Relaxed structures: Im-3m Ta(111) on P-3m1 AgScSe2(10-12)

4 cells of Ta(111) on 2 of AgScSe2(10-12), with [1-21] along [1-210]; the film is strained by +1.1% and −3.7% in the plane and +1.5% along its normal. The learned potential PET-MAD placed the film on the substrate, for up to three pairs of terminations. DFT then relaxed up to 6 Å on each side of the interface, with the rest of the substrate held and the rest of the film rigid, and the same atoms of each slab alone.

The interface (Ag20Sc20Se40Ta52), relaxed in r2SCAN+rVV10:
132
Lattice="7.7702 0 0 0 9.4193 0 0 0 48" pbc="T T F"
Se 1.942 3.783 6.674
Se 5.827 3.783 6.674
Se 1.943 0.106 7.03
Se 5.828 0.106 7.03
Sc 3.883 1.993 7.135
Sc 7.768 1.993 7.135
Ag 1.937 6.944 7.361
Ag 5.822 6.944 7.361
Se 3.883 6.162 9.055
Se 7.768 6.162 9.055
Ag 3.879 9.019 9.172
Ag 7.764 9.019 9.172
Sc 1.941 4.293 9.289
Sc 5.826 4.293 9.289
Se 0.001 2.423 9.698
Se 3.886 2.423 9.698
Se 1.942 8.6 11.377
Se 5.828 8.6 11.377
Ag 1.942 2.013 11.691
Ag 5.828 2.013 11.691
Sc 0 6.723 11.691
Sc 3.885 6.723 11.691
Se 1.942 4.845 12.005
Se 5.828 4.845 12.005
Se 0 1.584 13.731
Se 3.885 1.584 13.731
Ag 0 4.417 14.045
Ag 3.885 4.417 14.045
Sc 1.942 9.126 14.045
Sc 5.828 9.126 14.045
Se 0 7.249 14.359
Se 3.885 7.249 14.359
Se 1.942 3.988 16.086
Se 5.828 3.988 16.086
Sc 0 2.111 16.399
Sc 3.885 2.111 16.399
Ag 1.942 6.82 16.399
Ag 5.828 6.82 16.399
Se 1.942 0.233 16.713
Se 5.828 0.233 16.713
Se 0 6.391 18.44
Se 3.885 6.391 18.44
Sc 1.942 4.514 18.754
Sc 5.828 4.514 18.754
Ag 0 9.224 18.754
Ag 3.885 9.224 18.754
Se 0 2.637 19.067
Se 3.885 2.637 19.067
Se 1.942 8.795 20.794
Se 5.828 8.795 20.794
Ag 1.942 2.208 21.108
Ag 5.828 2.208 21.108
Sc 0 6.918 21.108
Sc 3.885 6.918 21.108
Se 1.942 5.041 21.422
Se 5.828 5.041 21.422
Se 0 1.78 23.149
Se 3.885 1.78 23.149
Ag 0 4.612 23.462
Ag 3.885 4.612 23.462
Sc 1.942 9.322 23.462
Sc 5.828 9.322 23.462
Se 0.033 7.46 23.74
Se 3.875 7.447 23.79
Se 5.791 4.188 25.353
Se 1.947 4.2 25.569
Sc 0.017 2.281 25.744
Ag 5.858 7.088 25.694
Sc 3.816 2.292 25.782
Ag 2.391 7.037 26.044
Se 5.798 0.46 26.122
Se 1.925 0.43 26.215
Se 0.096 6.628 27.56
Sc 5.887 4.872 27.844
Se 3.868 2.757 28.433
Se 7.544 2.994 28.36
Sc 1.847 4.679 28.406
Se 3.943 6.621 28.43
Ag 6.864 9.197 28.479
Ag 1.876 9.026 29.085
Ta 0.179 6.736 30.161
Ta 4.521 8.846 30.236
Ta 4.4 4.486 30.336
Ta 0.575 1.788 30.414
Ta 3.194 1.926 30.904
Ta 7.018 4.252 30.877
Ta 2.96 6.707 30.975
Ta 6.979 9.026 31.267
Ta 1.831 4.31 31.834
Ta 5.705 1.964 31.959
Ta 5.648 6.647 31.951
Ta 1.845 8.994 31.971
Ta 0.56 1.943 33.048
Ta 4.413 4.296 33.002
Ta 0.518 6.626 32.957
Ta 4.407 9.015 32.966
Ta 3.154 1.939 33.913
Ta 7.001 4.305 33.909
Ta 3.091 6.676 33.918
Ta 6.995 8.984 33.997
Ta 5.7 1.949 34.9
Ta 1.813 4.303 34.878
Ta 5.704 6.638 34.894
Ta 1.838 9.009 34.922
Ta 0.514 1.939 35.854
Ta 4.399 4.293 35.854
Ta 0.514 6.648 35.854
Ta 4.399 9.003 35.854
Ta 3.117 1.939 36.816
Ta 7.002 4.293 36.816
Ta 3.117 6.648 36.816
Ta 7.002 9.003 36.816
Ta 5.714 1.938 37.794
Ta 1.829 4.293 37.794
Ta 5.714 6.648 37.794
Ta 1.829 9.003 37.794
Ta 0.549 1.94 38.706
Ta 4.434 4.295 38.706
Ta 0.549 6.65 38.706
Ta 4.434 9.005 38.706
Ta 3.148 1.938 39.821
Ta 7.033 4.293 39.821
Ta 3.148 6.648 39.821
Ta 7.033 9.003 39.821
Ta 5.751 1.937 40.583
Ta 1.866 4.292 40.583
Ta 5.751 6.647 40.583
Ta 1.866 9.002 40.583
Ta 0.582 1.941 41.351
Ta 4.467 4.295 41.351
Ta 0.582 6.65 41.351
Ta 4.467 9.005 41.351

The strained slab of Im-3m Ta(111) alone (Ta52), relaxed in r2SCAN+rVV10:
52
Lattice="7.7702 0 0 0 9.4193 0 0 0 24" pbc="T T F"
Ta 0.547 1.927 6.532
Ta 4.432 4.281 6.532
Ta 0.547 6.636 6.532
Ta 4.432 8.991 6.532
Ta 3.135 1.926 7.259
Ta 7.02 4.281 7.259
Ta 3.135 6.636 7.259
Ta 7.02 8.991 7.259
Ta 5.727 1.927 8.047
Ta 1.842 4.281 8.047
Ta 5.727 6.636 8.047
Ta 1.842 8.991 8.047
Ta 0.567 1.927 9.16
Ta 4.452 4.282 9.16
Ta 0.567 6.636 9.16
Ta 4.452 8.991 9.16
Ta 3.159 1.927 10.069
Ta 7.044 4.282 10.069
Ta 3.159 6.636 10.069
Ta 7.044 8.991 10.069
Ta 5.754 1.927 11.015
Ta 1.869 4.281 11.015
Ta 5.754 6.636 11.015
Ta 1.869 8.991 11.015
Ta 0.568 1.927 11.995
Ta 4.453 4.282 11.995
Ta 0.568 6.636 11.995
Ta 4.453 8.991 11.995
Ta 3.171 1.927 12.957
Ta 7.056 4.282 12.957
Ta 3.171 6.637 12.957
Ta 7.056 8.992 12.957
Ta 5.769 1.927 13.935
Ta 1.884 4.281 13.935
Ta 5.769 6.636 13.935
Ta 1.884 8.991 13.935
Ta 0.603 1.928 14.847
Ta 4.489 4.283 14.847
Ta 0.603 6.638 14.847
Ta 4.489 8.993 14.847
Ta 3.203 1.927 15.962
Ta 7.088 4.282 15.962
Ta 3.203 6.636 15.962
Ta 7.088 8.991 15.962
Ta 5.806 1.925 16.724
Ta 1.921 4.28 16.724
Ta 5.806 6.635 16.724
Ta 1.921 8.99 16.724
Ta 0.636 1.929 17.491
Ta 4.521 4.284 17.491
Ta 0.636 6.639 17.491
Ta 4.521 8.993 17.491
